Relaxed structures from a DFT study of Sb on Te's site at the coherent twin boundary on (111) in ZnTe (F-43m)

They can include metastable forms and reference structures, such as a clean host or a free molecule. Learned potentials proposed many of the starting structures, and made any amorphous part.

A guest at one site (SbTe119Zn120, charge -1), relaxed in r2SCAN:
240
Lattice="12.9704 -7.4884 0 0 14.9769 0 0 0 35.3345" pbc="T T T"
Zn 10.804 -3.761 -0.003
Zn 4.312 0.013 -0.003
Zn 2.167 3.728 -0.003
Zn 10.826 3.749 -0.003
Zn 8.66 7.502 -0.003
Zn 2.145 11.237 -0.003
Zn 0.001 0.001 0.079
Te 6.488 -3.745 2.632
Te 10.816 -3.734 2.637
Sb 0 0.001 2.63
Te 4.329 -0.01 2.637
Te 8.648 0 2.628
Te 6.484 3.743 2.632
Te 10.797 3.745 2.637
Te 2.156 3.754 2.637
Te 0.001 7.492 2.632
Te 4.324 7.489 2.628
Te 8.642 7.479 2.637
Te 2.174 11.233 2.637
Zn 8.659 -4.999 3.49
Zn 10.807 -1.251 3.498
Zn 2.084 -1.203 3.474
Zn 6.485 -1.244 3.498
Zn 0.001 2.407 3.476
Zn 4.313 2.49 3.49
Zn 8.651 2.495 3.499
Zn 2.165 6.238 3.499
Zn 6.486 6.245 3.498
Zn 10.887 6.285 3.474
Zn 0 9.999 3.49
Zn 4.32 9.984 3.498
Te 8.654 -4.995 6.153
Te 2.175 -1.255 6.156
Te 6.487 -1.252 6.157
Te 10.812 -1.244 6.157
Te 0.001 2.512 6.157
Te 4.318 2.493 6.153
Te 8.643 2.497 6.157
Te 2.159 6.244 6.157
Te 6.484 6.237 6.157
Te 10.796 6.233 6.156
Te 0 9.993 6.153
Te 4.328 9.986 6.157
Zn 10.825 -6.249 7.027
Zn 4.319 -2.493 7.045
Zn 8.651 -2.499 7.031
Zn 2.146 1.239 7.027
Zn 6.481 1.247 7.03
Zn 10.811 1.253 7.031
Zn 0.001 4.987 7.045
Zn 4.321 4.989 7.031
Zn 8.653 4.996 7.045
Zn 2.161 8.742 7.031
Zn 6.49 8.735 7.03
Zn 0.001 12.5 7.027
Te 10.81 -6.241 9.701
Te 4.328 -2.498 9.712
Te 8.649 -2.497 9.701
Te 2.161 1.248 9.702
Te 6.484 1.247 9.701
Te 10.808 1.25 9.701
Te 0 4.997 9.713
Te 4.322 4.992 9.701
Te 8.643 4.99 9.712
Te 2.162 8.739 9.701
Te 6.487 8.735 9.701
Te 0 12.482 9.702
Zn 8.65 -4.994 10.581
Zn 2.161 -1.248 10.581
Zn 6.489 -1.248 10.585
Zn 10.808 -1.245 10.585
Zn 0 2.495 10.582
Zn 4.321 2.495 10.582
Zn 8.645 2.494 10.585
Zn 2.163 6.244 10.585
Zn 6.482 6.24 10.585
Zn 10.809 6.241 10.581
Zn 0 9.988 10.582
Zn 4.326 9.982 10.585
Te 8.647 -4.992 13.236
Te 2.162 -1.248 13.237
Te 6.487 -1.247 13.238
Te 10.808 -1.247 13.239
Te 0 2.496 13.237
Te 4.324 2.496 13.236
Te 8.647 2.495 13.239
Te 2.163 6.241 13.239
Te 6.484 6.241 13.238
Te 10.809 6.241 13.237
Te 0 9.985 13.236
Te 4.324 9.983 13.238
Zn 6.486 -3.744 14.115
Zn 10.809 -3.744 14.115
Zn 0 0 14.116
Zn 4.323 0 14.115
Zn 8.647 0 14.119
Zn 2.162 3.744 14.115
Zn 6.485 3.744 14.115
Zn 10.809 3.745 14.115
Zn 0 7.489 14.115
Zn 4.324 7.489 14.119
Zn 8.648 7.489 14.115
Zn 2.162 11.233 14.115
Te 6.485 -3.744 16.768
Te 10.809 -3.744 16.768
Te 0 0 16.768
Te 4.324 0 16.768
Te 8.647 0 16.771
Te 2.162 3.744 16.768
Te 6.485 3.744 16.768
Te 10.809 3.744 16.768
Te 0 7.489 16.768
Te 4.324 7.489 16.771
Te 8.647 7.489 16.767
Te 2.162 11.233 16.768
Zn 10.809 -6.24 17.65
Zn 4.324 -2.496 17.65
Zn 2.162 1.248 17.65
Zn 0 4.992 17.65
Zn 8.647 4.992 17.65
Zn 0 12.481 17.65
Zn 8.647 -2.497 17.65
Zn 6.485 1.248 17.65
Zn 10.809 1.249 17.65
Zn 4.324 4.992 17.65
Zn 2.161 8.737 17.65
Zn 6.486 8.737 17.65
Te 10.809 -6.24 20.299
Te 4.324 -2.496 20.299
Te 8.647 -2.496 20.299
Te 2.162 1.248 20.299
Te 6.485 1.248 20.299
Te 10.809 1.248 20.299
Te 0 4.992 20.299
Te 4.324 4.992 20.299
Te 8.647 4.992 20.299
Te 2.162 8.737 20.299
Te 6.486 8.737 20.299
Te 0 12.481 20.299
Zn 8.647 -4.992 21.185
Zn 2.162 -1.248 21.184
Zn 6.486 -1.248 21.184
Zn 10.809 -1.248 21.184
Zn 0 2.496 21.184
Zn 4.323 2.496 21.185
Zn 8.647 2.496 21.184
Zn 2.162 6.241 21.184
Zn 6.485 6.241 21.184
Zn 10.809 6.241 21.184
Zn 0 9.985 21.185
Zn 4.324 9.984 21.184
Te 8.647 -4.992 23.829
Te 2.162 -1.248 23.828
Te 6.486 -1.247 23.828
Te 10.808 -1.248 23.828
Te 0 2.496 23.828
Te 4.324 2.497 23.829
Te 8.648 2.496 23.828
Te 2.163 6.24 23.828
Te 6.485 6.241 23.828
Te 10.809 6.241 23.828
Te 0 9.984 23.829
Te 4.323 9.984 23.828
Zn 6.484 -3.743 24.721
Zn 10.809 -3.744 24.722
Zn 0 0 24.723
Zn 4.324 0 24.722
Zn 8.647 0 24.724
Zn 2.162 3.744 24.722
Zn 6.487 3.745 24.721
Zn 10.809 3.744 24.722
Zn 0 7.487 24.721
Zn 4.324 7.488 24.724
Zn 8.647 7.488 24.722
Zn 2.162 11.233 24.722
Te 6.482 -3.742 27.371
Te 10.809 -3.745 27.372
Te 0 0 27.373
Te 4.324 0.001 27.372
Te 8.647 0 27.375
Te 2.163 3.744 27.372
Te 6.49 3.747 27.371
Te 10.81 3.744 27.372
Te 0 7.484 27.371
Te 4.324 7.489 27.375
Te 8.648 7.489 27.372
Te 2.161 11.233 27.372
Zn 8.643 -4.99 28.264
Zn 2.163 -1.248 28.271
Zn 6.484 -1.247 28.271
Zn 10.809 -1.25 28.271
Zn 0.001 2.497 28.271
Zn 4.328 2.499 28.264
Zn 8.649 2.497 28.271
Zn 2.163 6.239 28.271
Zn 6.487 6.242 28.271
Zn 10.809 6.24 28.271
Zn 0.001 9.98 28.264
Zn 4.322 9.985 28.271
Te 8.641 -4.988 30.898
Te 10.809 -1.252 30.908
Te 2.16 -1.247 30.905
Te 6.483 -1.246 30.908
Te 0 2.494 30.905
Te 4.33 2.5 30.898
Te 8.65 2.498 30.908
Te 2.162 6.237 30.908
Te 6.489 6.242 30.908
Te 10.811 6.242 30.905
Te 0 9.977 30.898
Te 4.321 9.986 30.908
Zn 10.8 -6.235 31.799
Zn 4.318 -2.493 31.803
Zn 8.644 -2.496 31.798
Zn 10.811 1.245 31.798
Zn 2.171 1.253 31.799
Zn 6.487 1.251 31.798
Zn 0.001 4.986 31.804
Zn 4.327 4.992 31.798
Zn 8.653 4.996 31.804
Zn 2.16 8.734 31.799
Zn 6.484 8.74 31.798
Zn 0 12.47 31.799
Te 10.814 -6.243 34.422
Te 4.316 -2.491 34.441
Te 8.646 -2.497 34.436
Te 2.157 1.246 34.422
Te 10.811 1.247 34.436
Te 6.485 1.25 34.436
Te 0.001 4.984 34.441
Te 4.325 4.991 34.436
Te 8.655 4.997 34.441
Te 2.16 8.736 34.436
Te 6.486 8.739 34.436
Te 0 12.487 34.422
Zn 6.478 -3.74 35.321
Zn 8.647 0 35.318
Zn 6.493 3.749 35.321
Zn 0.001 7.48 35.322
Zn 4.324 7.489 35.318

A guest at one site (SbTe119Zn120, charge -1), relaxed in r2SCAN:
240
Lattice="12.9704 -7.4884 0 0 14.9769 0 0 0 35.3345" pbc="T T T"
Te 6.485 -3.744 2.632
Te 10.809 -3.744 2.632
Te 0 0 2.632
Te 4.324 0 2.632
Te 8.647 0 2.63
Te 2.162 3.744 2.632
Te 6.486 3.745 2.632
Te 10.809 3.744 2.632
Te 0 7.488 2.632
Te 4.324 7.489 2.63
Te 8.647 7.489 2.632
Te 2.162 11.233 2.632
Zn 8.647 -4.992 3.52
Zn 2.162 -1.248 3.521
Zn 6.486 -1.247 3.519
Zn 10.808 -1.247 3.519
Zn 0 2.496 3.521
Zn 4.324 2.497 3.52
Zn 8.647 2.495 3.519
Zn 2.163 6.241 3.519
Zn 6.485 6.241 3.519
Zn 10.809 6.241 3.521
Zn 0 9.984 3.52
Zn 4.324 9.984 3.519
Te 8.647 -4.992 6.161
Te 2.163 -1.248 6.161
Te 6.488 -1.247 6.16
Te 10.808 -1.246 6.16
Te 0 2.497 6.161
Te 4.324 2.497 6.161
Te 8.647 2.494 6.16
Te 2.164 6.242 6.16
Te 6.484 6.241 6.16
Te 10.809 6.24 6.161
Te 0 9.985 6.161
Te 4.324 9.983 6.16
Zn 10.809 -6.24 7.06
Zn 4.327 -2.497 7.053
Zn 8.648 -2.497 7.06
Zn 2.163 1.249 7.06
Zn 6.485 1.248 7.06
Zn 10.81 1.249 7.06
Zn 0.001 4.996 7.053
Zn 4.324 4.992 7.06
Zn 8.645 4.991 7.053
Zn 2.162 8.738 7.06
Zn 6.487 8.737 7.06
Zn 0.001 12.48 7.06
Te 10.811 -6.242 9.705
Te 4.33 -2.5 9.698
Te 8.65 -2.498 9.708
Te 2.159 1.247 9.705
Te 6.482 1.246 9.708
Te 10.808 1.251 9.708
Te 0 5 9.698
Te 4.32 4.991 9.708
Te 8.64 4.988 9.698
Te 2.162 8.74 9.708
Te 6.488 8.735 9.708
Te 0 12.483 9.705
Zn 8.652 -4.995 10.608
Zn 2.171 -1.254 10.604
Zn 6.487 -1.251 10.603
Zn 10.811 -1.245 10.603
Zn 0 2.507 10.604
Zn 4.318 2.493 10.608
Zn 8.643 2.496 10.603
Zn 2.16 6.243 10.603
Zn 6.484 6.237 10.603
Zn 10.8 6.235 10.603
Zn 0 9.99 10.608
Zn 4.327 9.985 10.603
Te 8.655 -4.997 13.244
Te 6.485 -1.25 13.239
Te 2.157 -1.245 13.225
Te 10.811 -1.247 13.239
Te 0.001 2.49 13.226
Te 4.316 2.492 13.244
Te 8.646 2.498 13.239
Te 2.16 6.241 13.239
Te 6.486 6.238 13.239
Te 10.813 6.243 13.225
Te 0 9.994 13.244
Te 4.325 9.986 13.239
Zn 6.493 -3.749 14.124
Zn 10.826 -3.749 14.133
Zn 4.312 -0.013 14.133
Zn 8.647 0 14.12
Zn 2.145 3.74 14.134
Zn 6.478 3.74 14.124
Zn 10.804 3.761 14.134
Zn 0 7.497 14.124
Zn 4.324 7.488 14.12
Zn 8.659 7.476 14.135
Zn 2.167 11.25 14.134
Zn -0.001 -0.001 14.217
Te 6.483 -3.743 16.769
Te 10.796 -3.744 16.774
Sb 0 0 16.768
Te 4.33 0.01 16.774
Te 8.647 0 16.765
Te 2.173 3.744 16.774
Te 6.487 3.745 16.769
Te 10.815 3.734 16.774
Te 0 7.486 16.769
Te 4.323 7.489 16.765
Te 8.642 7.499 16.774
Te 2.155 11.223 16.774
Zn 10.886 -6.284 17.613
Zn 4.311 -2.49 17.627
Zn 8.65 -2.495 17.636
Zn 2.085 1.203 17.611
Zn 6.485 1.244 17.636
Zn 10.806 1.25 17.636
Zn 0 4.978 17.627
Zn 4.319 4.994 17.636
Zn 8.658 4.999 17.627
Zn 2.164 8.74 17.636
Zn 6.486 8.732 17.636
Zn -0.001 12.57 17.614
Te 10.795 -6.233 20.296
Te 4.317 -2.493 20.29
Te 8.643 -2.497 20.295
Te 10.811 1.245 20.295
Te 2.174 1.255 20.294
Te 6.487 1.252 20.295
Te 0 4.985 20.29
Te 4.328 4.992 20.295
Te 8.653 4.996 20.29
Te 2.159 8.733 20.295
Te 6.483 8.74 20.294
Te 0 12.466 20.296
Zn 8.651 -4.995 21.177
Zn 10.81 -1.253 21.163
Zn 2.146 -1.239 21.16
Zn 6.48 -1.247 21.163
Zn 0 2.478 21.16
Zn 4.318 2.493 21.176
Zn 8.65 2.5 21.163
Zn 2.16 6.235 21.163
Zn 6.49 6.241 21.163
Zn 10.824 6.249 21.16
Zn 0 9.99 21.177
Zn 4.32 9.988 21.163
Te 8.641 -4.989 23.834
Te 10.808 -1.251 23.823
Te 2.161 -1.248 23.824
Te 6.483 -1.247 23.823
Te 0 2.496 23.824
Te 4.329 2.499 23.833
Te 8.649 2.497 23.823
Te 2.162 6.238 23.823
Te 6.487 6.241 23.823
Te 10.808 6.24 23.824
Te 0 9.978 23.834
Te 4.321 9.986 23.823
Zn 6.48 -3.742 24.709
Zn 10.81 -3.747 24.706
Zn 0 0 24.705
Zn 4.32 0 24.706
Zn 8.647 0 24.702
Zn 2.16 3.741 24.706
Zn 6.489 3.746 24.709
Zn 10.81 3.746 24.706
Zn 0 7.483 24.709
Zn 4.323 7.488 24.702
Zn 8.649 7.488 24.706
Zn 2.16 11.235 24.706
Te 6.483 -3.743 27.375
Te 10.809 -3.744 27.373
Te 0 0 27.372
Te 4.324 0 27.373
Te 8.647 0 27.37
Te 2.162 3.744 27.373
Te 6.487 3.745 27.374
Te 10.809 3.744 27.373
Te 0 7.486 27.375
Te 4.324 7.488 27.37
Te 8.647 7.489 27.373
Te 2.162 11.233 27.373
Zn 8.647 -4.992 28.254
Zn 2.162 -1.248 28.255
Zn 6.485 -1.247 28.256
Zn 10.808 -1.249 28.256
Zn 0 2.496 28.255
Zn 4.324 2.497 28.254
Zn 8.648 2.496 28.256
Zn 2.163 6.24 28.256
Zn 6.485 6.242 28.256
Zn 10.809 6.241 28.255
Zn 0 9.984 28.254
Zn 4.322 9.984 28.256
Te 8.647 -4.992 30.905
Te 2.162 -1.248 30.906
Te 6.486 -1.248 30.906
Te 10.808 -1.248 30.906
Te 0 2.496 30.906
Te 4.324 2.496 30.905
Te 8.647 2.496 30.906
Te 2.162 6.24 30.906
Te 6.485 6.241 30.906
Te 10.809 6.241 30.906
Te 0 9.985 30.905
Te 4.323 9.984 30.906
Zn 10.809 -6.24 31.787
Zn 4.324 -2.496 31.787
Zn 8.647 -2.496 31.788
Zn 2.162 1.248 31.787
Zn 6.485 1.249 31.787
Zn 10.809 1.248 31.787
Zn 0 4.992 31.787
Zn 4.324 4.992 31.787
Zn 8.647 4.992 31.787
Zn 2.161 8.737 31.788
Zn 6.486 8.737 31.787
Zn 0 12.481 31.787
Te 10.809 -6.24 34.436
Te 4.324 -2.496 34.436
Te 8.647 -2.496 34.436
Te 2.162 1.248 34.436
Te 6.485 1.248 34.436
Te 10.809 1.248 34.436
Te 0 4.992 34.436
Te 4.324 4.992 34.436
Te 8.647 4.992 34.436
Te 2.162 8.737 34.436
Te 6.486 8.737 34.436
Te 0 12.481 34.436
Zn 6.485 -3.744 35.322
Zn 10.809 -3.744 35.322
Zn 0 0 35.321
Zn 4.324 0 35.322
Zn 8.647 0 35.32
Zn 2.162 3.744 35.322
Zn 6.486 3.745 35.321
Zn 10.809 3.745 35.322
Zn 0 7.488 35.322
Zn 4.324 7.489 35.32
Zn 8.647 7.489 35.322
Zn 2.162 11.233 35.322
